Relaxed surfaces of V2Cr2C3 (C2/m)

Miller indices refer to the conventional cell with roughly a = 9.7 Å, b = 2.9 Å, c = 5.0 Å, beta = 103.9°. A slab's termination, or an adsorbate's site, needn't be the most stable one. Unless it was free, the lattice is the bulk crystal's, which may come from another functional.

A (100) slab (12 C, 8 Cr and 8 V atoms), relaxed in RPBE:
28
Lattice="5.0649 0 0 0 5.8381 0 0 0 23.9901" pbc="T T F"
C 5.028 0 7.422
V 4.146 1.398 8.48
V 4.146 4.44 8.48
Cr 1.373 0 8.628
Cr 1.477 2.919 8.712
C 3.218 0 9.554
C 3.194 2.919 9.558
C 0.68 1.468 9.685
C 0.68 4.371 9.685
Cr 2.435 1.435 10.639
Cr 2.435 4.403 10.639
V 4.757 2.919 10.824
V 4.813 0 10.855
C 3.895 1.458 11.995
C 3.895 4.38 11.995
V 2.977 0 13.135
V 3.032 2.919 13.166
Cr 0.291 1.435 13.351
Cr 0.291 4.403 13.351
C 2.045 1.468 14.305
C 2.045 4.371 14.305
C 4.572 0 14.436
C 4.596 2.919 14.432
Cr 1.248 2.919 15.278
Cr 1.352 0 15.362
V 3.643 1.398 15.51
V 3.643 4.44 15.51
C 2.762 0 16.568

A (100) slab with CO added as an adsorbate (25 C, 16 Cr, 1 O and 16 V atoms), relaxed in RPBE with the first 30 atoms held:
58
Lattice="5.0649 5.8381 0 -5.0649 5.8381 0 0 0 23.9901" pbc="T T F"
C -0.037 5.838 6.172
C 5.028 5.838 6.172
V -0.918 1.398 7.23
V -0.918 4.44 7.23
V -0.918 7.236 7.23
V -0.918 10.279 7.23
Cr -3.691 5.838 7.378
Cr 1.373 5.838 7.378
Cr 1.477 2.919 7.462
Cr 1.477 8.757 7.462
C -1.871 2.919 8.308
C -1.847 5.838 8.304
C 3.218 5.838 8.304
C -1.871 8.757 8.308
C 0.68 1.468 8.435
C 0.68 4.371 8.435
C 0.68 7.306 8.435
C 0.68 10.209 8.435
Cr -2.63 4.403 9.389
Cr 2.435 4.403 9.389
Cr -2.63 7.273 9.389
Cr 2.435 7.273 9.389
V -0.307 2.919 9.574
V -0.252 5.838 9.605
V 4.813 5.838 9.605
V -0.307 8.757 9.574
C -1.17 1.458 10.745
C -1.17 4.38 10.745
C -1.17 7.296 10.745
C -1.17 10.218 10.745
V -2.033 2.919 11.912
V -2.085 5.838 11.884
V 2.98 5.838 11.884
V -2.032 8.757 11.93
Cr 0.301 1.428 12.093
Cr 0.301 4.41 12.093
Cr 0.289 7.278 12.107
Cr 0.289 10.236 12.106
C -3.013 4.366 13.049
C 2.052 7.31 13.049
C -0.464 2.919 13.142
C 2.05 4.372 13.071
C -3.015 7.304 13.071
C -0.484 5.839 13.184
C 4.581 5.837 13.184
C -0.472 8.757 13.198
Cr 1.259 8.757 14.032
Cr 1.22 2.919 14.065
Cr -3.706 5.825 14.116
Cr 1.359 5.851 14.116
V -1.4 4.432 14.251
V 3.648 4.457 14.267
V -1.417 7.219 14.267
V 3.665 7.244 14.251
C -2.29 5.785 15.315
C 2.776 5.891 15.315
C 1.33 2.918 15.965
O 1.381 2.916 17.129

A (100) slab with CO added as an adsorbate (25 C, 16 Cr, 1 O and 16 V atoms), relaxed in RPBE with the first 30 atoms held:
58
Lattice="5.0649 5.8381 0 -5.0649 5.8381 0 0 0 23.9901" pbc="T T F"
C -0.037 5.838 6.172
C 5.028 5.838 6.172
V -0.918 1.398 7.23
V -0.918 4.44 7.23
V -0.918 7.236 7.23
V -0.918 10.279 7.23
Cr -3.691 5.838 7.378
Cr 1.373 5.838 7.378
Cr 1.477 2.919 7.462
Cr 1.477 8.757 7.462
C -1.871 2.919 8.308
C -1.847 5.838 8.304
C 3.218 5.838 8.304
C -1.871 8.757 8.308
C 0.68 1.468 8.435
C 0.68 4.371 8.435
C 0.68 7.306 8.435
C 0.68 10.209 8.435
Cr -2.63 4.403 9.389
Cr 2.435 4.403 9.389
Cr -2.63 7.273 9.389
Cr 2.435 7.273 9.389
V -0.307 2.919 9.574
V -0.252 5.838 9.605
V 4.813 5.838 9.605
V -0.307 8.757 9.574
C -1.17 1.458 10.745
C -1.17 4.38 10.745
C -1.17 7.296 10.745
C -1.17 10.218 10.745
V -2.049 2.919 11.909
V -2.087 5.843 11.879
V 2.977 5.833 11.879
V -2.036 8.757 11.913
Cr 0.261 1.437 12.122
Cr 0.261 4.401 12.122
Cr 0.282 7.281 12.108
Cr 0.282 10.233 12.108
C -3.022 4.379 13.042
C 2.04 4.367 13.033
C -3.025 7.309 13.034
C 2.043 7.297 13.041
C -0.491 2.919 13.204
C -0.505 5.837 13.196
C 4.56 5.839 13.196
C -0.472 8.757 13.19
Cr 1.257 2.919 14.016
Cr 1.337 5.817 14.097
Cr -3.728 5.859 14.097
Cr 1.303 8.756 14.075
V 3.634 4.44 14.25
V -1.431 7.236 14.25
V -1.46 4.427 14.308
V 3.605 7.249 14.308
C 2.715 5.749 15.316
C -2.35 5.927 15.316
C 2.384 8.757 15.56
O -1.648 2.921 16.232
